Relaxed structures from a DFT study of interstitial Co at the Lomer edge dislocation in Ge (Fd-3m)

They can include metastable forms and reference structures, such as a clean host or a free molecule. Learned potentials proposed many of the starting structures, and made any amorphous part.

The defect in the dipole's cell (CoGe560, charge +1, net moment 1.4 μB), relaxed in r2SCAN:
561
Lattice="19.962 -20.1924 -2.0262 19.9653 20.1924 1.9898 0 0 16.0607" pbc="T T T"
Ge 20.067 -18.024 -0.016
Ge 22.167 -16.585 -0.022
Ge 18.197 -16.528 -0.015
Ge 20.496 -12.268 -0.02
Ge 24.503 -12.27 -0.024
Ge 16.592 -12.21 -0.016
Ge 12.66 -12.086 -0.014
Ge 10.644 -10.766 -0.011
Ge 14.665 -10.766 -0.016
Ge 18.564 -10.792 -0.018
Ge 22.502 -10.818 -0.023
Ge 26.567 -10.847 -0.025
Ge 8.646 -6.778 -0.008
Ge 12.64 -6.776 -0.013
Ge 16.517 -6.612 -0.016
Ge 20.388 -6.492 -0.021
Ge 24.415 -6.453 -0.025
Ge 28.543 -6.306 -0.029
Ge 32.624 -6.328 -0.015
Ge 10.642 -5.48 -0.01
Ge 6.78 -5.269 -0.008
Ge 14.506 -5.27 -0.012
Ge 18.351 -5.057 -0.019
Ge 22.326 -5.032 -0.022
Ge 26.382 -4.956 -0.025
Ge 34.807 -5.021 0.025
Ge 30.587 -4.764 -0.025
Co 33.809 -2.859 -0.044
Ge 9.401 -1.316 -0.011
Ge 11.892 -1.317 -0.009
Ge 5.648 -0.823 -0.004
Ge 15.647 -0.823 -0.016
Ge 1.625 -0.739 -0.002
Ge 19.677 -0.746 -0.018
Ge 23.715 -0.692 -0.02
Ge 37.526 -0.667 -0.032
Ge 27.809 -0.558 -0.022
Ge 19.705 -19.424 1.996
Ge 22.343 -15.153 1.987
Ge 18.37 -15.12 1.993
Ge 20.405 -13.691 1.989
Ge 24.43 -13.736 1.984
Ge 16.523 -13.58 1.992
Ge 10.643 -9.43 1.997
Ge 14.663 -9.426 1.992
Ge 18.562 -9.399 1.99
Ge 22.498 -9.368 1.985
Ge 26.564 -9.344 1.982
Ge 30.591 -9.346 1.987
Ge 8.628 -8.108 2
Ge 12.657 -8.107 1.995
Ge 16.589 -7.981 1.992
Ge 20.488 -7.918 1.987
Ge 24.496 -7.918 1.984
Ge 28.571 -7.827 1.98
Ge 10.646 -4.179 1.998
Ge 6.875 -3.909 2
Ge 14.419 -3.909 1.995
Ge 18.163 -3.641 1.988
Ge 22.139 -3.599 1.986
Ge 26.236 -3.498 1.984
Ge 35.045 -3.462 2.01
Ge 30.53 -3.252 2.001
Ge 8.874 -2.603 1.997
Ge 12.418 -2.605 1.999
Ge 5.202 -2.219 2.004
Ge 16.093 -2.219 1.993
Ge 20.039 -2.153 1.99
Ge 24.051 -2.11 1.988
Ge 37.201 -2.075 1.99
Ge 28.193 -1.973 1.989
Ge 32.88 -2.025 1.965
Ge 8.281 1.97 2.002
Ge 13.013 1.969 1.995
Ge 4.118 2.115 2.005
Ge 17.18 2.112 1.992
Ge 21.201 2.157 1.989
Ge 25.152 2.222 1.986
Ge 36.098 2.255 1.973
Ge 28.843 2.597 1.973
Ge 32.394 2.599 1.982
Ge 10.645 3.241 1.999
Ge 6.311 3.497 2.001
Ge 14.982 3.495 1.996
Ge 19.096 3.601 1.993
Ge 23.08 3.643 1.99
Ge 26.838 3.902 1.979
Ge 34.392 3.911 1.976
Ge 30.616 4.171 1.974
Ge 8.617 7.825 2
Ge 12.667 7.828 1.998
Ge 16.748 7.922 1.996
Ge 20.759 7.921 1.991
Ge 24.661 7.98 1.985
Ge 28.596 8.102 1.981
Ge 10.638 9.332 2.001
Ge 14.678 9.346 1.998
Ge 18.749 9.372 1.994
Ge 22.688 9.399 1.987
Ge 26.589 9.422 1.984
Ge 24.735 13.58 1.985
Ge 16.86 13.744 1.982
Ge 20.86 13.704 1.99
Ge 22.901 15.137 1.988
Ge 18.933 15.186 1.991
Ge 33.395 -0.564 3.941
Ge 20.063 -18.024 4.002
Ge 22.163 -16.584 3.996
Ge 18.175 -16.548 3.991
Ge 20.496 -12.267 3.997
Ge 24.503 -12.269 3.991
Ge 16.591 -12.209 3.999
Ge 12.659 -12.087 4.001
Ge 10.643 -10.766 4.004
Ge 14.664 -10.766 3.999
Ge 18.564 -10.792 3.998
Ge 22.502 -10.817 3.993
Ge 26.568 -10.847 3.99
Ge 8.645 -6.778 4.007
Ge 12.64 -6.776 4.002
Ge 16.517 -6.611 4
Ge 20.39 -6.491 3.994
Ge 24.418 -6.453 3.992
Ge 28.536 -6.32 3.995
Ge 32.637 -6.306 3.983
Ge 10.642 -5.48 4.005
Ge 6.78 -5.27 4.007
Ge 14.507 -5.27 4.003
Ge 18.352 -5.057 3.997
Ge 22.328 -5.032 3.994
Ge 26.385 -4.957 3.992
Ge 34.799 -4.95 3.988
Ge 30.574 -4.79 3.996
Ge 9.4 -1.316 4.005
Ge 11.891 -1.316 4.006
Ge 5.645 -0.823 4.012
Ge 15.647 -0.823 4
Ge 1.619 -0.739 4.016
Ge 19.678 -0.745 3.997
Ge 23.718 -0.691 3.995
Ge 37.528 -0.67 3.993
Ge 27.815 -0.55 3.993
Ge 7.871 0.554 4.009
Ge 13.421 0.554 4.003
Ge 3.772 0.697 4.013
Ge 17.523 0.695 4
Ge 21.563 0.75 3.997
Ge 25.594 0.827 3.996
Ge 35.636 0.829 3.957
Ge 29.361 1.308 3.983
Ge 31.857 1.305 3.98
Ge 10.645 4.776 4.007
Ge 6.44 4.958 4.01
Ge 14.851 4.958 4.004
Ge 18.914 5.035 4
Ge 22.893 5.059 3.997
Ge 26.745 5.264 3.987
Ge 34.476 5.271 3.984
Ge 30.614 5.473 3.983
Ge 8.594 6.308 4.009
Ge 12.694 6.309 4.006
Ge 16.823 6.455 4.003
Ge 20.854 6.494 3.999
Ge 24.733 6.608 3.992
Ge 28.613 6.769 3.988
Ge 32.608 6.775 3.983
Ge 18.748 10.828 3.999
Ge 22.688 10.794 3.994
Ge 26.589 10.762 3.992
Ge 14.677 10.853 4.004
Ge 24.662 12.209 3.992
Ge 16.745 12.283 4.002
Ge 20.759 12.277 3.997
Ge 12.648 12.351 4.015
Ge 19.13 16.607 4.007
Ge 23.098 16.553 3.998
Ge 21.229 18.047 3.996
Ge 19.69 -19.438 6.004
Ge 22.344 -15.151 6.001
Ge 18.359 -15.131 6
Ge 20.399 -13.697 6
Ge 24.43 -13.735 5.998
Ge 16.521 -13.581 6.005
Ge 10.643 -9.43 6.012
Ge 14.663 -9.426 6.007
Ge 18.562 -9.399 6.005
Ge 22.5 -9.366 6
Ge 26.564 -9.347 6.001
Ge 30.604 -9.332 5.998
Ge 8.628 -8.109 6.015
Ge 12.657 -8.107 6.01
Ge 16.589 -7.982 6.007
Ge 20.488 -7.918 6.003
Ge 24.498 -7.918 6
Ge 28.572 -7.832 6.001
Ge 10.644 -4.178 6.013
Ge 6.87 -3.909 6.015
Ge 14.419 -3.908 6.01
Ge 18.167 -3.64 6.003
Ge 22.149 -3.598 6.001
Ge 26.261 -3.493 5.998
Ge 34.951 -3.488 5.998
Ge 30.598 -3.242 5.992
Ge 8.871 -2.603 6.012
Ge 12.417 -2.605 6.014
Ge 5.195 -2.22 6.018
Ge 16.094 -2.22 6.008
Ge 20.044 -2.153 6.005
Ge 24.064 -2.108 6.002
Ge 37.152 -2.101 5.988
Ge 28.23 -1.968 5.998
Ge 32.973 -1.974 5.966
Ge 8.279 1.97 6.017
Ge 13.012 1.969 6.011
Ge 4.113 2.114 6.021
Ge 17.179 2.112 6.007
Ge 21.2 2.157 6.004
Ge 25.151 2.223 6.002
Ge 36.063 2.222 5.978
Ge 28.836 2.599 5.99
Ge 32.387 2.591 5.993
Ge 10.645 3.241 6.015
Ge 6.308 3.496 6.017
Ge 14.982 3.496 6.012
Ge 19.095 3.602 6.008
Ge 23.078 3.644 6.006
Ge 26.834 3.904 5.996
Ge 34.384 3.906 5.988
Ge 30.613 4.169 5.989
Ge 8.617 7.824 6.019
Ge 12.668 7.829 6.014
Ge 16.748 7.923 6.011
Ge 20.758 7.923 6.005
Ge 24.661 7.979 5.999
Ge 28.596 8.1 5.996
Ge 10.638 9.331 6.02
Ge 14.68 9.348 6.013
Ge 18.748 9.375 6.008
Ge 22.688 9.399 6.001
Ge 26.589 9.421 5.999
Ge 24.735 13.579 6.001
Ge 20.859 13.703 6.006
Ge 16.822 13.752 6.008
Ge 22.899 15.135 6.003
Ge 18.92 15.166 6.006
Ge 20.062 -18.025 8.006
Ge 22.163 -16.584 8.005
Ge 18.177 -16.546 8.006
Ge 20.496 -12.267 8.005
Ge 24.502 -12.272 8.007
Ge 16.59 -12.211 8.013
Ge 12.658 -12.089 8.016
Ge 26.566 -10.85 8.006
Ge 10.643 -10.767 8.019
Ge 14.663 -10.767 8.014
Ge 18.563 -10.793 8.012
Ge 22.502 -10.818 8.005
Ge 8.645 -6.778 8.022
Ge 12.641 -6.776 8.017
Ge 16.519 -6.611 8.014
Ge 20.393 -6.491 8.009
Ge 24.424 -6.451 8.006
Ge 28.552 -6.308 8.004
Ge 32.658 -6.3 8.007
Ge 10.642 -5.48 8.02
Ge 6.779 -5.27 8.022
Ge 14.507 -5.27 8.018
Ge 18.354 -5.057 8.011
Ge 22.332 -5.032 8.009
Ge 26.395 -4.955 8.006
Ge 34.818 -4.95 8.011
Ge 30.602 -4.773 8.002
Ge 9.398 -1.316 8.02
Ge 11.89 -1.316 8.021
Ge 5.641 -0.824 8.026
Ge 15.648 -0.823 8.015
Ge 1.611 -0.744 8.028
Ge 19.679 -0.746 8.012
Ge 23.721 -0.691 8.009
Ge 37.498 -0.686 7.996
Ge 27.825 -0.553 8.006
Ge 33.39 -0.553 7.979
Ge 7.868 0.553 8.024
Ge 13.421 0.553 8.018
Ge 3.766 0.695 8.027
Ge 17.524 0.695 8.014
Ge 21.565 0.75 8.012
Ge 25.598 0.825 8.009
Ge 35.618 0.826 7.987
Ge 29.362 1.313 8.001
Ge 31.855 1.311 8.004
Ge 10.646 4.777 8.022
Ge 6.439 4.958 8.025
Ge 14.852 4.959 8.019
Ge 18.914 5.036 8.015
Ge 22.892 5.061 8.011
Ge 26.744 5.265 8.004
Ge 34.476 5.267 7.997
Ge 30.613 5.471 8
Ge 8.593 6.308 8.025
Ge 12.695 6.311 8.021
Ge 16.823 6.456 8.019
Ge 20.853 6.496 8.014
Ge 24.732 6.609 8.008
Ge 28.613 6.768 8.004
Ge 32.608 6.773 7.997
Ge 18.75 10.827 8.016
Ge 22.69 10.793 8.01
Ge 26.59 10.761 8.008
Ge 14.681 10.855 8.019
Ge 24.664 12.208 8.008
Ge 16.749 12.28 8.015
Ge 20.762 12.274 8.013
Ge 12.667 12.373 8.023
Ge 19.104 16.599 8.015
Ge 23.087 16.552 8.012
Ge 21.21 18.042 8.009
Ge 19.706 -19.425 10.013
Ge 22.343 -15.154 10.015
Ge 18.372 -15.118 10.007
Ge 20.406 -13.69 10.011
Ge 24.429 -13.737 10.013
Ge 16.522 -13.581 10.021
Ge 10.644 -9.43 10.027
Ge 14.663 -9.426 10.021
Ge 18.562 -9.399 10.019
Ge 22.5 -9.368 10.013
Ge 26.566 -9.345 10.011
Ge 30.605 -9.33 10.014
Ge 8.628 -8.109 10.03
Ge 12.657 -8.107 10.025
Ge 16.59 -7.982 10.021
Ge 20.489 -7.918 10.017
Ge 24.498 -7.918 10.012
Ge 28.574 -7.828 10.01
Ge 10.644 -4.178 10.028
Ge 6.87 -3.909 10.03
Ge 14.419 -3.909 10.025
Ge 18.167 -3.64 10.018
Ge 22.149 -3.598 10.016
Ge 26.261 -3.493 10.013
Ge 34.951 -3.488 10.025
Ge 30.599 -3.239 10.009
Ge 8.871 -2.603 10.027
Ge 12.417 -2.605 10.028
Ge 5.194 -2.22 10.034
Ge 16.094 -2.22 10.023
Ge 20.044 -2.153 10.02
Ge 24.064 -2.108 10.017
Ge 37.152 -2.101 10.006
Ge 28.23 -1.967 10.013
Ge 32.974 -1.972 9.991
Ge 8.279 1.97 10.031
Ge 13.013 1.969 10.025
Ge 4.113 2.113 10.034
Ge 17.18 2.112 10.022
Ge 21.201 2.157 10.019
Ge 25.151 2.223 10.015
Ge 36.066 2.226 9.996
Ge 28.837 2.599 10.011
Ge 32.387 2.598 10.011
Ge 10.645 3.24 10.029
Ge 6.308 3.495 10.031
Ge 14.982 3.495 10.026
Ge 19.096 3.602 10.023
Ge 23.079 3.643 10.019
Ge 26.834 3.904 10.013
Ge 34.385 3.909 10.006
Ge 30.611 4.173 10.011
Ge 8.62 7.829 10.031
Ge 12.67 7.831 10.029
Ge 16.749 7.925 10.026
Ge 20.758 7.922 10.021
Ge 24.662 7.978 10.016
Ge 28.598 8.097 10.014
Ge 10.644 9.339 10.032
Ge 14.68 9.352 10.029
Ge 18.748 9.376 10.025
Ge 22.689 9.398 10.018
Ge 26.591 9.419 10.015
Ge 24.734 13.58 10.015
Ge 16.828 13.745 10.025
Ge 20.858 13.703 10.021
Ge 22.898 15.134 10.018
Ge 18.918 15.164 10.021
Ge 20.068 -18.025 12.026
Ge 22.167 -16.586 12.023
Ge 18.201 -16.523 12.014
Ge 20.496 -12.268 12.023
Ge 24.503 -12.271 12.02
Ge 16.592 -12.21 12.028
Ge 12.66 -12.087 12.031
Ge 10.644 -10.766 12.034
Ge 14.665 -10.766 12.029
Ge 18.564 -10.792 12.027
Ge 22.502 -10.818 12.021
Ge 26.568 -10.847 12.019
Ge 8.645 -6.778 12.037
Ge 12.64 -6.776 12.032
Ge 16.518 -6.612 12.029
Ge 20.39 -6.492 12.023
Ge 24.418 -6.453 12.02
Ge 28.54 -6.313 12.016
Ge 32.64 -6.3 12.033
Ge 10.642 -5.48 12.035
Ge 6.78 -5.27 12.037
Ge 14.507 -5.27 12.033
Ge 18.352 -5.057 12.027
Ge 22.329 -5.032 12.024
Ge 26.386 -4.956 12.02
Ge 34.8 -4.945 12.047
Ge 30.58 -4.778 12.014
Ge 9.4 -1.316 12.035
Ge 11.891 -1.317 12.036
Ge 5.644 -0.823 12.041
Ge 15.647 -0.823 12.03
Ge 1.619 -0.74 12.041
Ge 19.678 -0.746 12.027
Ge 23.718 -0.691 12.024
Ge 37.528 -0.67 12
Ge 27.816 -0.55 12.019
Ge 33.408 -0.548 11.993
Ge 7.871 0.554 12.039
Ge 13.421 0.553 12.033
Ge 3.771 0.696 12.041
Ge 17.523 0.694 12.029
Ge 21.564 0.749 12.026
Ge 25.595 0.827 12.022
Ge 35.645 0.838 12.015
Ge 29.364 1.308 12.019
Ge 31.861 1.312 12.023
Ge 10.646 4.777 12.036
Ge 6.44 4.958 12.038
Ge 14.852 4.958 12.034
Ge 18.914 5.036 12.03
Ge 22.894 5.058 12.026
Ge 26.747 5.263 12.023
Ge 34.475 5.27 12.014
Ge 30.616 5.469 12.023
Ge 8.594 6.308 12.037
Ge 12.695 6.31 12.036
Ge 16.823 6.456 12.033
Ge 20.856 6.493 12.028
Ge 24.734 6.607 12.024
Ge 28.616 6.766 12.023
Ge 32.608 6.774 12.014
Ge 18.749 10.829 12.034
Ge 22.689 10.793 12.025
Ge 26.59 10.762 12.022
Ge 14.681 10.857 12.038
Ge 24.663 12.209 12.022
Ge 16.747 12.284 12.036
Ge 20.761 12.275 12.028
Ge 12.667 12.376 12.043
Ge 19.104 16.599 12.029
Ge 23.087 16.552 12.027
Ge 21.21 18.042 12.026
Ge 19.708 -19.431 14.036
Ge 22.345 -15.153 14.031
Ge 18.371 -15.12 14.032
Ge 20.405 -13.691 14.031
Ge 24.431 -13.735 14.028
Ge 16.524 -13.579 14.036
Ge 10.644 -9.43 14.042
Ge 14.664 -9.426 14.037
Ge 18.562 -9.399 14.035
Ge 22.499 -9.368 14.029
Ge 26.564 -9.345 14.027
Ge 30.596 -9.341 14.026
Ge 8.628 -8.108 14.045
Ge 12.657 -8.107 14.04
Ge 16.59 -7.982 14.037
Ge 20.488 -7.918 14.032
Ge 24.496 -7.918 14.028
Ge 28.572 -7.828 14.027
Ge 10.645 -4.179 14.043
Ge 6.873 -3.909 14.045
Ge 14.418 -3.909 14.04
Ge 18.163 -3.641 14.034
Ge 22.139 -3.599 14.031
Ge 26.236 -3.497 14.027
Ge 34.994 -3.415 14.014
Ge 30.535 -3.238 14.012
Ge 8.873 -2.603 14.042
Ge 12.417 -2.605 14.044
Ge 5.2 -2.219 14.048
Ge 16.093 -2.22 14.038
Ge 20.039 -2.153 14.035
Ge 24.051 -2.109 14.032
Ge 37.19 -2.069 14.009
Ge 28.193 -1.969 14.025
Ge 32.85 -1.945 13.979
Ge 8.282 1.97 14.046
Ge 13.013 1.969 14.04
Ge 4.119 2.114 14.049
Ge 17.18 2.112 14.037
Ge 21.201 2.157 14.034
Ge 25.153 2.221 14.031
Ge 36.105 2.261 14.003
Ge 28.845 2.593 14.03
Ge 32.397 2.584 14.039
Ge 10.646 3.241 14.044
Ge 6.311 3.497 14.046
Ge 14.983 3.495 14.041
Ge 19.096 3.601 14.038
Ge 23.08 3.643 14.035
Ge 26.84 3.9 14.03
Ge 34.391 3.908 14.021
Ge 30.623 4.163 14.032
Ge 8.619 7.826 14.044
Ge 12.668 7.829 14.043
Ge 16.749 7.922 14.041
Ge 20.76 7.919 14.035
Ge 24.661 7.98 14.031
Ge 28.596 8.102 14.027
Ge 10.64 9.334 14.044
Ge 14.679 9.348 14.042
Ge 18.75 9.371 14.038
Ge 22.688 9.399 14.032
Ge 26.589 9.422 14.03
Ge 24.735 13.58 14.03
Ge 20.859 13.703 14.036
Ge 16.824 13.754 14.047
Ge 22.899 15.135 14.034
Ge 18.92 15.167 14.037
Ge 33.51 -0.506 15.974
Ge 13.421 0.554 16.048
Ge 17.523 0.695 16.045
Ge 21.562 0.749 16.042
Ge 25.592 0.826 16.04
Ge 35.687 0.892 16.012
Ge 29.367 1.291 16.034
Ge 31.873 1.282 16.05
Ge 14.852 4.958 16.049
Ge 18.914 5.035 16.045
Ge 22.893 5.059 16.042
Ge 26.745 5.265 16.034
Ge 34.478 5.27 16.028
Ge 30.614 5.477 16.031
Ge 16.823 6.454 16.048
Ge 20.855 6.493 16.044
Ge 24.733 6.608 16.038
Ge 28.613 6.77 16.034
Ge 32.61 6.776 16.028
Ge 18.753 10.821 16.046
Ge 22.689 10.794 16.04
Ge 26.589 10.762 16.037
Ge 24.663 12.209 16.038
Ge 16.75 12.271 16.039
Ge 20.76 12.275 16.042
Ge 19.121 16.609 16.038
Ge 23.094 16.553 16.041
Ge 21.223 18.048 16.04
Ge 7.873 0.554 16.054
Ge 3.776 0.698 16.057
Ge 10.646 4.776 16.052
Ge 6.441 4.958 16.054
Ge 8.594 6.309 16.052
Ge 12.694 6.31 16.051
Ge 14.677 10.851 16.051
Ge 12.655 12.359 16.055
